Relaxed surfaces of Rb2Mg7Mo12O32 (P-3m1)

Miller indices refer to the conventional cell with roughly a = 5.8 Å, c = 22.1 Å. A slab's termination, or an adsorbate's site, needn't be the most stable one. Unless it was free, the lattice is the bulk crystal's, which may come from another functional.

A (10-12) slab (21 Mg, 36 Mo, 96 O and 6 Rb atoms), relaxed in r2SCAN with the first 75 atoms held:
159
Lattice="5.7856 0 0 0 24.2819 0 0 0 30.6996" pbc="T T F"
Rb 0 7.513 12.396
O 1.497 9.75 12.461
O 4.289 9.75 12.461
Mg 0 23.96 12.514
Mo 0 3.393 12.595
O 0 12.289 12.572
O 2.893 12.489 12.817
O 0 20.604 12.811
O 2.893 20.771 12.902
O 1.319 15.19 13.044
O 4.466 15.19 13.044
O 1.574 23.035 13.092
O 4.212 23.035 13.092
O 0 17.454 13.233
O 0 1.454 13.319
O 2.893 17.621 13.325
Mo 2.893 10.55 13.541
O 2.893 1.654 13.564
Mg 2.893 14.265 13.622
O 1.396 4.193 13.675
O 4.39 4.193 13.675
Rb 2.893 6.43 13.739
Mo 1.276 21.241 14.14
Mo 4.51 21.241 14.14
Mg 2.893 24.013 14.372
Mg 0 12.109 14.479
Mo 0 15.828 14.546
Mo 1.264 2.49 14.589
Mo 4.522 2.49 14.589
O 0 8.68 14.823
O 2.893 8.885 14.852
O 1.568 11.168 15.047
O 4.217 11.168 15.047
O 1.459 19.561 15.113
O 4.327 19.561 15.113
O 2.893 22.092 15.173
O 0 13.894 15.287
Mg 2.893 18.079 15.35
O 0 22.264 15.412
O 2.893 14.066 15.526
O 1.459 16.596 15.587
O 4.327 16.596 15.587
O 1.568 0.707 15.653
O 4.217 0.707 15.653
O 2.893 2.99 15.848
O 0 3.195 15.877
Mo 1.264 9.386 16.111
Mo 4.522 9.386 16.111
Mo 0 20.329 16.153
Mg 0 24.048 16.221
Mg 2.893 12.144 16.328
Mo 1.276 14.916 16.559
Mo 4.51 14.916 16.559
Rb 2.893 5.445 16.96
O 1.396 7.682 17.025
O 4.39 7.682 17.025
O 2.893 10.221 17.136
Mg 2.893 21.892 17.078
Mo 2.893 1.325 17.159
O 0 10.421 17.381
O 2.893 18.536 17.375
O 0 18.703 17.466
O 1.574 13.123 17.608
O 4.212 13.123 17.608
O 1.319 20.967 17.656
O 4.466 20.967 17.656
O 2.893 15.386 17.797
O 0 15.553 17.889
O 2.893 23.668 17.882
Mo 0 8.482 18.105
O 0 23.868 18.128
O 1.497 2.125 18.239
O 4.289 2.125 18.239
Mg 0 12.197 18.186
Rb 0 4.362 18.303
Mg 2.951 1.707 8.058
Mo 2.972 5.48 8.151
O 3.005 22.753 8.178
O 4.478 0.808 8.636
O 2.952 3.541 8.599
O 0.023 22.607 8.577
O 1.499 0.776 8.678
Rb 1.133 9.097 8.919
O 0.064 3.765 9.006
O 1.519 6.277 8.962
O 4.406 6.282 8.962
Mo 4.303 23.355 9.366
Mo 1.659 23.308 9.591
Mg 0.112 1.756 9.7
Mo 1.646 4.509 10.011
Mo 4.265 4.511 10.004
Mg 2.891 14.174 10.071
O 2.88 10.806 10.18
Mo 2.885 17.994 10.178
O 5.776 10.798 10.497
O 1.52 21.518 10.504
O 1.402 13.237 10.584
O 4.378 13.23 10.585
O 2.896 16.039 10.566
O 0.133 24.141 10.626
O 4.416 21.745 10.652
O 3.124 24.255 10.843
O 1.325 18.686 10.933
O 4.449 18.719 10.891
Mg 0.007 20.255 10.914
O 4.491 2.775 11.046
O 5.781 16.182 11.009
O 1.393 2.787 11.072
O 0.05 5.052 11.258
O 2.952 5.273 11.252
Mo 1.586 11.495 11.499
Mo 4.182 11.479 11.465
Mg 2.942 1.767 11.632
Mg 5.781 14.147 11.614
Mo 2.874 22.356 11.599
Mo 1.572 16.952 11.999
Mo 4.215 16.962 11.991
Mo 1.635 19.25 18.725
Mo 4.194 19.23 18.763
Mg 2.894 10.097 19.062
Mo 2.89 13.722 19.148
Mg 0.001 21.981 19.09
Mo 1.596 0.371 19.249
Mo 4.187 0.376 19.243
O 2.898 6.62 19.471
O 0.006 6.833 19.462
Mo 2.935 16.554 19.461
O 1.296 17.489 19.475
O 1.339 9.114 19.64
O 4.453 9.114 19.638
O 4.533 17.468 19.705
O 0.033 19.991 19.738
Mg 0.05 15.968 19.847
O 2.854 11.863 19.908
O 0.011 12.086 20.056
O 4.278 14.787 20.103
O 2.935 20.064 20.064
O 1.429 22.918 20.11
O 4.365 22.923 20.11
O 0.003 1.06 20.216
O 1.762 15.064 20.229
O 2.892 1.084 20.527
Mg 2.9 21.897 20.605
Mo 1.59 7.4 20.709
Mo 4.209 7.401 20.707
Mg 0.021 10.179 21.005
Mo 4.262 12.92 21.084
Mo 1.611 12.914 21.265
O 0.006 8.16 21.7
Rb 0.032 3.09 21.82
O 1.451 5.645 21.789
O 4.35 5.642 21.786
O 1.429 11.176 22.046
O 4.437 11.192 22.016
O 0.09 13.732 21.957
O 2.9 8.402 22.099
O 2.963 13.42 22.472
Mo 2.903 6.462 22.577
Mg 2.953 10.266 22.597

A (11-22) slab (28 Mg, 48 Mo, 128 O and 8 Rb atoms), relaxed in r2SCAN with the first 94 atoms held:
212
Lattice="10.021 0 0 0 22.8618 0 0 0 29.2063" pbc="T T F"
Mg 0 17.347 12.144
Mo 2.407 1.249 12.242
O 3.34 17.685 12.233
Mo 6.47 6.625 12.33
O 9.215 12.552 12.333
O 8.204 17.932 12.297
O 4.205 12.526 12.431
Mo 0.73 13.721 12.502
Mo 7.417 1.163 12.572
O 9.112 2.4 12.588
O 8.351 7.568 12.576
O 3.399 7.761 12.627
Mo 4.814 19.094 12.601
O 4.102 2.336 12.834
O 6.681 20.002 12.839
Mo 5.74 13.629 12.855
O 7.445 14.852 12.86
O 1.656 20.186 12.887
Rb 1.67 9.758 13.149
O 2.435 14.79 13.097
Mg 0 21.398 13.204
O 7.586 5.144 13.311
Rb 8.351 10.176 13.258
O 2.576 5.082 13.547
O 8.365 22.609 13.521
Mo 4.281 6.305 13.552
O 5.919 17.598 13.574
O 3.34 22.793 13.569
Mo 5.207 0.84 13.807
O 6.622 12.173 13.781
O 1.67 12.366 13.831
O 0.908 17.534 13.82
Mo 2.604 18.771 13.836
Mo 9.291 6.212 13.905
O 5.816 7.407 13.977
O 1.817 2.002 14.11
O 0.806 7.382 14.075
Mo 3.551 13.309 14.078
O 6.681 2.249 14.175
Mo 7.614 18.684 14.165
Mg 0 2.587 14.263
O 4.183 19.817 14.298
O 9.193 19.823 14.274
O 0.141 14.455 14.378
O 5.01 14.728 14.449
Mg 3.34 3.375 14.47
Mg 8.351 15.058 14.536
Mg 6.681 4.144 14.671
Mg 1.67 15.826 14.737
O 0 4.473 14.757
O 4.87 4.747 14.828
Mg 5.01 16.615 14.943
O 0.828 22.247 14.908
O 5.838 22.24 14.932
Mo 7.417 0.517 15.041
O 8.351 16.953 15.031
Mo 1.459 5.892 15.128
O 4.205 11.82 15.131
O 3.194 17.2 15.096
O 9.215 11.794 15.229
Mo 5.74 12.989 15.301
Mo 2.407 0.431 15.371
O 4.102 1.668 15.387
O 3.34 6.836 15.375
O 8.409 7.029 15.425
Mo 9.824 18.362 15.4
O 9.112 1.603 15.633
O 1.67 19.27 15.637
Mo 0.73 12.897 15.654
O 2.435 14.12 15.659
O 6.666 19.454 15.685
Rb 6.681 9.026 15.948
O 7.445 14.058 15.895
Mg 5.01 20.666 16.002
O 2.576 4.412 16.11
Rb 3.34 9.444 16.057
O 7.586 4.35 16.346
O 3.355 21.877 16.319
Mo 9.291 5.573 16.351
O 0.908 16.866 16.372
O 8.351 22.061 16.367
Mo 0.197 0.108 16.605
O 1.612 11.441 16.58
O 6.681 11.634 16.63
O 5.919 16.802 16.618
Mo 7.614 18.039 16.634
Mo 4.281 5.48 16.704
O 0.806 6.675 16.776
O 6.827 1.27 16.909
O 5.816 6.65 16.874
Mo 8.561 12.577 16.877
O 1.67 1.517 16.974
Mo 2.604 17.952 16.964
Mg 5.01 1.855 17.062
O 4.158 9.387 7.359
O 2.306 6.654 7.888
O 3.562 1.507 8.226
Mo 3.577 8.013 8.226
O 5.578 13.688 8.44
O 7.007 3.566 8.452
Mo 5.28 2.304 8.581
O 1.89 3.552 8.736
Mg 0.101 4.171 8.845
Mg 3.137 5.029 8.816
O 4.808 6.66 9.11
Mg 6.25 5.237 9.239
O 0.832 0.834 9.337
O 9.944 6.014 9.3
O 5.918 0.697 9.422
O 4.663 4.001 9.437
Rb 6.586 10.385 9.479
Mo 7.382 2.023 9.595
Rb 3.185 11.618 9.609
Mo 2.345 1.852 9.698
O 8.276 8.308 9.651
Mo 1.427 7.368 9.757
Mo 6.312 14.358 9.846
O 9.163 3.073 10.049
O 3.275 8.516 10.078
O 6.604 20.827 10.089
O 7.621 15.651 10.249
O 2.57 5.962 10.545
Mg 5.027 22.131 10.53
Mo 9.104 7.172 10.643
O 3.313 0.403 10.726
O 7.477 5.797 10.69
O 1.233 18.258 10.726
O 8.349 0.638 10.826
Mo 0.202 1.569 11.056
Mo 4.316 7.049 11.144
O 0.596 8.409 11.089
O 6.697 12.956 11.137
O 1.581 13.216 11.059
O 5.876 18.349 11.085
Mo 7.473 19.765 11.163
Mg 4.923 3.325 11.331
O 5.859 8.181 11.318
O 4.07 20.47 11.301
O 6.812 2.748 11.375
O 1.702 2.98 11.371
Mo 8.551 14.1 11.44
O 5.165 15.123 11.415
Mo 2.492 19.316 11.463
O 9.082 20.386 11.461
Mg 8.392 4.15 11.664
O 0.048 15.426 11.768
Mg 3.384 15.771 11.777
Mg 6.709 16.689 11.811
Mg 1.631 4.87 11.877
O 4.999 5.232 11.929
O 0.836 0.074 12.141
O 9.863 5.514 12.054
O 5.847 0.069 12.151
O 4.174 19.128 17.066
O 9.185 19.133 17.055
O 5.168 13.688 17.152
O 0.011 13.969 17.277
Mg 3.379 14.332 17.329
Mg 8.322 2.512 17.395
Mg 1.627 3.43 17.429
O 4.963 3.775 17.438
Mg 6.64 15.052 17.542
O 5.95 21.678 17.745
Mo 2.519 22.747 17.744
O 9.866 4.078 17.792
Mo 6.481 5.102 17.766
O 3.309 16.222 17.835
O 8.22 16.454 17.831
O 9.172 11.021 17.888
Mg 0.088 15.877 17.875
O 0.94 21.593 17.905
Mo 7.558 22.298 18.043
O 9.155 0.852 18.121
O 3.429 5.985 18.147
O 8.334 6.246 18.069
O 4.414 10.793 18.117
Mo 0.694 12.153 18.063
Mo 4.809 17.633 18.15
O 6.682 18.563 18.38
O 3.777 0.943 18.481
O 7.555 13.405 18.517
O 1.698 18.799 18.48
Mo 5.928 12.029 18.563
O 2.441 13.239 18.661
Mg 10.005 19.932 18.677
O 7.41 3.55 18.958
O 1.736 10.685 19.128
O 8.427 21.236 19.117
O 5.868 16.128 19.157
Mo 8.719 4.843 19.361
Mo 3.584 11.833 19.449
Mo 2.665 17.35 19.508
Rb 1.826 7.583 19.597
O 6.755 10.893 19.555
Mo 7.649 17.178 19.611
Rb 8.446 8.816 19.727
O 0.347 15.201 19.769
O 9.113 18.504 19.785
O 5.088 13.188 19.906
O 4.178 18.367 19.869
Mg 8.781 13.964 19.967
O 0.202 12.542 20.096
Mg 1.873 14.172 20.39
Mg 4.91 15.031 20.362
O 3.121 15.65 20.47
Mo 9.751 16.897 20.625
O 9.453 5.514 20.767
O 8.024 15.635 20.754
Mo 1.434 11.188 20.98
O 1.449 17.695 20.98
O 2.704 12.548 21.318
O 0.852 9.814 21.847

A (10-13) slab (21 Mg, 36 Mo, 96 O and 6 Rb atoms), relaxed in r2SCAN with the first 61 atoms held:
159
Lattice="5.7856 0 0 2.8928 26.742 0 0 0 28.5034" pbc="T T F"
O 5.786 20.855 12.094
O 2.893 6.157 12.202
O 5.786 11.938 12.163
O 2.893 12.136 12.226
O 2.893 21.004 12.213
O 5.786 24.031 12.215
O 5.786 6.355 12.265
O 2.893 24.18 12.334
Mg 5.786 15.376 12.409
Mg 2.893 0.647 12.496
O 1.568 14.352 12.808
O 4.217 14.352 12.808
O 4.212 26.378 12.907
O 7.359 26.378 12.907
Mo 5.786 19.029 13.11
Mo 2.893 4.293 13.209
O 5.786 16.996 13.51
O 2.893 2.259 13.592
Mo 4.522 12.414 13.552
Mo 7.05 12.414 13.552
Mo 4.51 24.432 13.634
Mo 7.062 24.432 13.634
Rb 2.893 8.386 13.717
O 2.893 17.125 13.775
O 5.786 2.414 13.867
O 1.396 10.579 14.162
O 4.39 10.579 14.162
Mg 2.893 15.095 14.237
Mg 5.786 0.382 14.335
O 4.327 19.608 14.267
O 7.245 19.608 14.267
Mg 2.893 21.109 14.286
O 4.327 22.611 14.306
O 7.245 22.611 14.306
O 1.497 4.897 14.41
O 4.289 4.897 14.41
O 2.893 13.063 14.705
O 2.893 25.094 14.797
Rb 5.786 7.09 14.855
Mo 4.51 17.787 14.938
Mo 7.062 17.787 14.938
Mo 1.629 3.063 15.02
Mo 4.157 3.063 15.02
O 5.786 13.217 14.981
O 5.786 25.222 15.062
Mo 5.786 11.183 15.363
Mo 5.786 23.19 15.462
O 4.212 15.841 15.665
O 7.359 15.841 15.665
O 1.324 1.125 15.764
O 4.461 1.125 15.764
Mg 5.786 14.83 16.077
Mg 2.893 0.1 16.163
O 2.893 18.039 16.238
O 5.786 3.341 16.346
O 2.893 9.122 16.307
O 2.893 3.538 16.409
O 5.786 9.32 16.371
O 5.786 18.188 16.357
O 2.893 21.215 16.359
O 5.786 21.363 16.478
O 2.893 21.737 7.271
O 5.786 0.179 8.066
O 2.893 14.89 8.055
Mg 2.893 18.258 8.317
O 2.893 0.008 8.449
Mg 5.786 3.38 8.443
O 4.382 17.173 8.743
O 7.189 17.173 8.743
O 1.49 2.405 8.89
O 4.295 2.405 8.89
Mo 2.893 21.878 8.989
Mo 5.786 7.075 9.204
O 5.786 5.099 9.337
O 2.893 19.89 9.285
Mo 1.315 0.53 9.433
Mo 4.471 0.53 9.433
Rb 5.786 11.494 9.41
Mo 1.683 15.406 9.443
Mo 4.103 15.406 9.443
O 5.786 19.971 9.673
O 2.893 5.314 9.756
Mg 2.893 3.157 10.042
O 1.501 13.486 10.007
O 4.285 13.486 10.007
Mg 5.786 17.986 9.984
O 4.391 22.469 10.04
O 7.18 22.469 10.04
O 1.426 7.791 10.123
O 4.36 7.791 10.123
O 4.338 25.377 10.179
O 7.233 25.377 10.179
Mg 5.786 23.944 10.267
O 5.786 15.899 10.566
O 2.893 1.154 10.676
Rb 2.893 9.942 10.812
Mo 4.199 20.615 10.774
Mo 7.372 20.615 10.774
O 5.786 1.252 10.916
Mo 1.308 5.824 10.887
Mo 4.477 5.824 10.887
O 2.893 16.073 10.929
Mo 2.893 14.007 11.22
Mo 2.893 25.965 11.293
O 1.55 3.963 11.595
O 4.236 3.963 11.595
O 4.488 18.656 11.551
O 7.084 18.656 11.551
Mg 5.786 2.859 11.986
Mg 2.893 17.732 11.955
Mg 2.893 12.493 16.532
Mg 2.893 24.555 16.648
O 1.311 11.546 16.959
O 4.475 11.546 16.959
O 4.442 23.489 17.072
O 7.129 23.489 17.072
Mo 2.893 16.189 17.207
Mo 5.786 1.486 17.358
O 2.893 14.166 17.606
Mo 1.596 9.567 17.722
Mo 4.19 9.567 17.722
O 2.893 26.235 17.684
Mo 4.166 21.569 17.824
Mo 7.405 21.569 17.824
O 5.786 14.461 17.95
O 5.786 26.285 18.012
Rb 5.786 5.309 18.166
Mo 2.893 18.641 18.239
O 1.473 7.649 18.274
O 4.313 7.649 18.274
Mg 5.786 18.226 18.307
O 1.427 1.952 18.432
O 4.359 1.952 18.432
O 4.472 19.685 18.375
O 7.099 19.685 18.375
Mg 5.786 12.23 18.474
O 4.278 16.948 18.545
O 7.293 16.948 18.545
Mg 5.786 24.203 18.558
O 5.786 10.2 18.822
O 5.786 22.156 18.94
Mo 1.688 14.894 19.083
Mo 4.097 14.894 19.083
Mo 1.281 0.045 19.297
Mo 4.505 0.045 19.297
O 2.893 10.207 19.299
O 2.893 22.108 19.302
Mo 2.893 8.18 19.408
O 1.418 13.102 19.698
O 4.367 13.102 19.698
O 4.338 24.96 19.756
O 7.234 24.96 19.756
Mg 2.893 11.961 20.033
Mg 2.893 23.814 20.106
O 2.893 0.526 20.402
Rb 2.893 3.077 20.511
O 2.893 15.452 20.462
O 5.786 0.695 20.625
O 2.893 7.793 21.111

A (10-13) slab (21 Mg, 36 Mo, 96 O and 6 Rb atoms), relaxed in r2SCAN with the first 61 atoms held:
159
Lattice="5.7856 0 0 2.8928 26.742 0 0 0 28.5034" pbc="T T F"
O 5.786 20.855 12.094
O 2.893 6.157 12.202
O 5.786 11.938 12.163
O 2.893 12.136 12.226
O 2.893 21.004 12.213
O 5.786 24.031 12.215
O 5.786 6.355 12.265
O 2.893 24.18 12.334
Mg 5.786 15.376 12.409
Mg 2.893 0.647 12.496
O 1.568 14.352 12.808
O 4.217 14.352 12.808
O 4.212 26.378 12.907
O 7.359 26.378 12.907
Mo 5.786 19.029 13.11
Mo 2.893 4.293 13.209
O 5.786 16.996 13.51
O 2.893 2.259 13.592
Mo 4.522 12.414 13.552
Mo 7.05 12.414 13.552
Mo 4.51 24.432 13.634
Mo 7.062 24.432 13.634
Rb 2.893 8.386 13.717
O 2.893 17.125 13.775
O 5.786 2.414 13.867
O 1.396 10.579 14.162
O 4.39 10.579 14.162
Mg 2.893 15.095 14.237
Mg 5.786 0.382 14.335
O 4.327 19.608 14.267
O 7.245 19.608 14.267
Mg 2.893 21.109 14.286
O 4.327 22.611 14.306
O 7.245 22.611 14.306
O 1.497 4.897 14.41
O 4.289 4.897 14.41
O 2.893 13.063 14.705
O 2.893 25.094 14.797
Rb 5.786 7.09 14.855
Mo 4.51 17.787 14.938
Mo 7.062 17.787 14.938
Mo 1.629 3.063 15.02
Mo 4.157 3.063 15.02
O 5.786 13.217 14.981
O 5.786 25.222 15.062
Mo 5.786 11.183 15.363
Mo 5.786 23.19 15.462
O 4.212 15.841 15.665
O 7.359 15.841 15.665
O 1.324 1.125 15.764
O 4.461 1.125 15.764
Mg 5.786 14.83 16.077
Mg 2.893 0.1 16.163
O 2.893 18.039 16.238
O 5.786 3.341 16.346
O 2.893 9.122 16.307
O 2.893 3.538 16.409
O 5.786 9.32 16.371
O 5.786 18.188 16.357
O 2.893 21.215 16.359
O 5.786 21.363 16.478
O 2.893 21.736 7.27
O 2.893 14.884 8.05
O 5.786 0.215 8.088
Mg 2.893 18.25 8.316
Mg 5.786 3.372 8.449
O 5.786 26.737 8.458
O 4.382 17.172 8.744
O 7.189 17.172 8.744
O 1.496 2.402 8.89
O 4.29 2.402 8.89
Mo 2.893 21.871 8.989
Mo 5.786 7.073 9.202
O 5.786 5.098 9.337
O 2.893 19.884 9.286
Mo 1.326 0.527 9.446
Mo 4.459 0.527 9.446
Rb 5.786 11.505 9.394
Mo 1.679 15.399 9.438
Mo 4.106 15.399 9.438
O 5.786 19.968 9.676
O 2.893 5.322 9.758
Mg 2.893 3.168 10.04
O 1.502 13.48 10.007
O 4.284 13.48 10.007
Mg 5.786 17.976 9.98
O 4.39 22.465 10.039
O 7.182 22.465 10.039
O 1.422 7.791 10.125
O 4.363 7.791 10.125
O 4.338 25.37 10.171
O 7.233 25.37 10.171
Mg 5.786 23.931 10.264
O 5.786 15.899 10.568
O 2.893 1.162 10.682
Rb 2.893 9.955 10.805
Mo 4.199 20.609 10.774
Mo 7.372 20.609 10.774
O 5.786 1.261 10.909
Mo 1.308 5.826 10.887
Mo 4.478 5.826 10.887
O 2.893 16.07 10.925
Mo 2.893 14.008 11.216
Mo 2.893 25.964 11.286
O 1.551 3.964 11.592
O 4.235 3.964 11.592
O 4.487 18.656 11.556
O 7.084 18.656 11.556
Mg 2.893 17.723 11.949
Mg 5.786 2.864 11.988
Mg 2.893 12.487 16.53
Mg 2.893 24.565 16.649
O 1.312 11.539 16.961
O 4.473 11.539 16.961
O 4.448 23.493 17.065
O 7.123 23.493 17.065
Mo 2.893 16.176 17.197
Mo 5.786 1.486 17.361
O 2.893 14.153 17.61
Mo 1.595 9.558 17.722
Mo 4.191 9.558 17.722
O 2.893 26.232 17.687
Mo 4.194 21.574 17.804
Mo 7.377 21.574 17.804
O 5.786 14.438 17.946
O 5.786 26.29 18.008
Rb 5.786 5.296 18.178
O 1.473 7.635 18.258
O 4.312 7.635 18.258
Mg 5.786 18.253 18.298
Mo 2.893 18.53 18.274
O 1.424 1.963 18.447
O 4.362 1.963 18.447
O 4.413 19.698 18.371
O 7.159 19.698 18.371
Mg 5.786 12.222 18.47
O 4.302 16.925 18.546
O 7.269 16.925 18.546
Mg 5.786 24.234 18.554
O 5.786 10.189 18.822
O 5.786 22.154 18.922
Mo 1.683 14.872 19.093
Mo 4.103 14.872 19.093
O 2.893 22.141 19.234
Mo 1.28 0.06 19.29
Mo 4.506 0.06 19.29
O 2.893 10.183 19.305
Mo 2.893 8.156 19.397
O 1.42 13.082 19.701
O 4.365 13.082 19.701
O 4.342 24.963 19.751
O 7.23 24.963 19.751
Mg 2.893 11.939 20.03
Mg 2.893 23.832 20.095
O 2.893 0.536 20.393
Rb 2.893 3.09 20.514
O 2.893 15.438 20.467
O 5.786 0.685 20.627
O 2.893 7.74 21.094

A (10-12) slab (21 Mg, 36 Mo, 96 O and 6 Rb atoms), relaxed in r2SCAN with the first 75 atoms held:
159
Lattice="5.7856 0 0 0 24.2819 0 0 0 30.8172" pbc="T T F"
Rb 0 7.513 12.514
O 1.497 9.75 12.579
O 4.289 9.75 12.579
Mg 0 23.96 12.631
Mo 0 3.393 12.712
O 0 12.289 12.69
O 2.893 12.489 12.935
O 0 20.604 12.928
O 2.893 20.771 13.02
O 1.319 15.19 13.161
O 4.466 15.19 13.161
O 1.574 23.035 13.209
O 4.212 23.035 13.209
O 0 1.454 13.436
O 0 17.454 13.351
O 2.893 17.621 13.442
O 2.893 1.654 13.681
Mo 2.893 10.55 13.659
Mg 2.893 14.265 13.739
O 1.396 4.193 13.792
O 4.39 4.193 13.792
Rb 2.893 6.43 13.857
Mo 1.276 21.241 14.258
Mo 4.51 21.241 14.258
Mg 2.893 24.013 14.489
Mg 0 12.109 14.596
Mo 1.264 2.49 14.706
Mo 4.522 2.49 14.706
Mo 0 15.828 14.664
O 0 8.68 14.94
O 2.893 8.885 14.969
O 1.568 11.168 15.164
O 4.217 11.168 15.164
O 1.459 19.561 15.23
O 4.327 19.561 15.23
O 2.893 22.092 15.291
O 0 13.894 15.405
Mg 2.893 18.079 15.467
O 0 22.264 15.53
O 2.893 14.066 15.644
O 1.459 16.596 15.704
O 4.327 16.596 15.704
O 1.568 0.707 15.771
O 4.217 0.707 15.771
O 2.893 2.99 15.965
O 0 3.195 15.994
Mo 1.264 9.386 16.228
Mo 4.522 9.386 16.228
Mo 0 20.329 16.271
Mg 0 24.048 16.338
Mg 2.893 12.144 16.446
Mo 1.276 14.916 16.677
Mo 4.51 14.916 16.677
Rb 2.893 5.445 17.078
O 1.396 7.682 17.142
O 4.39 7.682 17.142
Mg 2.893 21.892 17.195
Mo 2.893 1.325 17.276
O 2.893 10.221 17.253
O 0 10.421 17.499
O 2.893 18.536 17.492
O 0 18.703 17.584
O 1.574 13.123 17.725
O 4.212 13.123 17.725
O 1.319 20.967 17.773
O 4.466 20.967 17.773
O 2.893 15.386 17.915
O 0 15.553 18.006
O 2.893 23.668 18
Mo 0 8.482 18.223
O 0 23.868 18.245
Mg 0 12.197 18.303
O 1.497 2.125 18.356
O 4.289 2.125 18.356
Rb 0 4.362 18.421
Rb 2.893 11.411 7.345
Mg 2.893 1.692 8.193
Mo 2.893 5.483 8.267
O 1.442 13.47 8.268
O 4.344 13.47 8.268
O 2.893 22.757 8.358
O 2.893 3.551 8.73
O 0 22.638 8.75
O 1.399 0.799 8.778
O 4.387 0.799 8.778
O 0 3.809 9.127
O 1.453 6.314 9.06
O 4.332 6.314 9.06
Mo 0 12.886 9.143
Rb 0 8.691 9.285
Mo 1.574 23.327 9.645
Mo 4.212 23.327 9.645
Mg 2.893 14.086 9.689
Mg 0 1.747 9.784
Mo 1.583 4.528 10.135
Mo 4.202 4.528 10.135
O 2.893 10.859 10.293
O 0 11.131 10.332
Mo 2.893 17.911 10.264
O 1.367 13.295 10.737
O 4.418 13.295 10.737
O 2.893 15.967 10.683
O 1.461 21.565 10.666
O 4.325 21.565 10.666
O 0 24.151 10.757
O 2.893 0.024 10.963
O 1.348 18.657 11.008
O 4.438 18.657 11.008
Mg 0 20.231 11.022
O 0 16.172 11.129
O 1.344 2.813 11.18
O 4.441 2.813 11.18
O 0 5.078 11.386
O 2.893 5.326 11.365
Mg 2.893 1.79 11.748
Mo 1.633 11.502 11.656
Mo 4.153 11.502 11.656
Mo 2.893 22.364 11.677
Mg 0 14.237 11.882
Mo 1.577 16.94 12.111
Mo 4.209 16.94 12.111
Mo 1.57 19.216 18.81
Mo 4.215 19.216 18.81
Mg 2.893 10.169 19.171
Mg 0 21.989 19.187
Mo 1.567 0.389 19.342
Mo 4.219 0.389 19.342
Mo 2.893 13.807 19.27
O 0 6.892 19.635
O 1.329 9.153 19.703
O 4.457 9.153 19.703
O 2.893 6.41 19.815
O 0 19.972 19.812
Mg 0 15.924 19.913
O 1.344 17.479 19.892
O 4.442 17.479 19.892
O 2.893 11.878 19.991
O 0 1.082 20.236
O 0 12.006 20.193
O 2.893 20.142 20.24
O 1.401 22.914 20.21
O 4.385 22.914 20.21
O 1.459 14.602 20.276
O 4.327 14.602 20.276
O 2.893 0.937 20.625
Mo 2.893 18.196 20.642
Mo 1.669 7.597 20.78
Mo 4.117 7.597 20.78
Mg 2.893 22.009 20.787
Mg 0 10.201 21.264
Mo 1.583 12.847 21.314
Mo 4.202 12.847 21.314
O 0 8.176 21.858
O 1.446 11.096 22.191
O 4.339 11.096 22.191
O 0 13.519 22.207
O 2.893 8.24 22.264
O 2.893 13.465 22.584
Mg 2.893 10.108 22.808
